Relaxed surfaces of TmVO4 (I41/amd)

Miller indices refer to the conventional cell with roughly a = 7.0 Å, c = 6.2 Å. A slab's termination, or an adsorbate's site, needn't be the most stable one. Unless it was free, the lattice is the bulk crystal's, which may come from another functional.

A (100) slab (24 O, 6 Tm and 6 V atoms), relaxed in PBEsol:
36
Lattice="6.177 0 0 0 7.0159 0 0 0 24.9334" pbc="T T F"
O 0.421 1.754 7.712
O 5.756 5.262 7.712
O 4.281 0.454 8.841
O 4.281 3.054 8.841
O 1.896 3.962 8.841
O 1.896 6.562 8.841
V 5.427 1.754 8.89
V 0.75 5.262 8.89
Tm 2.286 1.754 9.034
Tm 3.891 5.262 9.034
O 0.295 1.754 10.274
O 5.882 5.262 10.274
O 2.755 1.754 11.163
O 3.422 5.262 11.163
O 4.94 0.443 12.467
Tm 0.748 1.754 12.467
V 3.858 1.754 12.467
O 4.94 3.065 12.467
O 1.236 3.951 12.467
V 2.319 5.262 12.467
Tm 5.429 5.262 12.467
O 1.236 6.573 12.467
O 2.755 1.754 13.77
O 3.422 5.262 13.77
O 0.295 1.754 14.66
O 5.882 5.262 14.66
Tm 2.286 1.754 15.899
Tm 3.891 5.262 15.899
V 5.427 1.754 16.043
V 0.75 5.262 16.043
O 4.281 0.454 16.093
O 4.281 3.054 16.093
O 1.896 3.962 16.093
O 1.896 6.562 16.093
O 0.421 1.754 17.222
O 5.756 5.262 17.222

A (310) slab (40 O, 10 Tm and 10 V atoms), relaxed in PBEsol:
60
Lattice="6.177 0 0 -3.0885 11.0931 0 0 0 27.767" pbc="T T F"
O 2.573 10.287 7.693
O 2.027 0.469 8.344
O 3.473 6.738 8.817
V -2.331 10.53 8.786
Tm 0.759 10.414 9.012
O -1.285 9.188 9.2
O 1.145 8.342 9.46
V 2.323 7.142 9.935
O 2.656 3.452 9.958
Tm -0.83 7.203 10.07
O 2.805 11.002 10.115
O 1.183 5.901 10.315
O -1.203 5.057 10.583
O 3.427 0.102 10.996
V 3.829 3.851 11.064
Tm 0.789 3.908 11.205
O 3.36 7.585 11.242
O 4.987 2.61 11.427
O 1.243 1.796 11.837
O -0.348 7.894 12.077
V 2.322 0.542 12.234
Tm 5.422 0.564 12.178
O 2.797 4.313 12.371
O -1.866 10.4 12.651
O 1.845 9.548 12.89
O 0.33 4.59 13.213
V 0.766 8.309 13.31
Tm 3.831 8.32 13.315
O 3.409 0.959 13.47
O 1.85 7.069 13.73
O 4.327 6.242 14.037
O -0.32 1.259 14.297
V -0.766 5.003 14.457
Tm 2.345 4.992 14.452
O -0.33 8.721 14.554
O 4.332 3.763 14.877
O 1.866 2.912 15.116
O 3.38 8.999 15.396
V 0.767 1.676 15.533
Tm 3.843 1.655 15.589
O 0.348 5.418 15.69
O 1.845 0.422 15.93
O 1.19 10.702 16.34
O 2.817 5.726 16.525
Tm -0.789 9.403 16.562
V 2.348 9.461 16.703
O -0.338 2.117 16.771
O 1.203 8.255 17.184
O -1.183 7.411 17.452
O 3.372 2.31 17.652
Tm 0.83 6.109 17.697
V 3.854 6.17 17.832
O -2.656 9.86 17.809
O -1.145 4.97 18.307
O 1.285 4.124 18.567
Tm -0.759 2.897 18.755
O 2.704 6.574 18.95
V 2.331 2.781 18.981
O 1.062 1.749 19.423
O 3.604 3.025 20.074
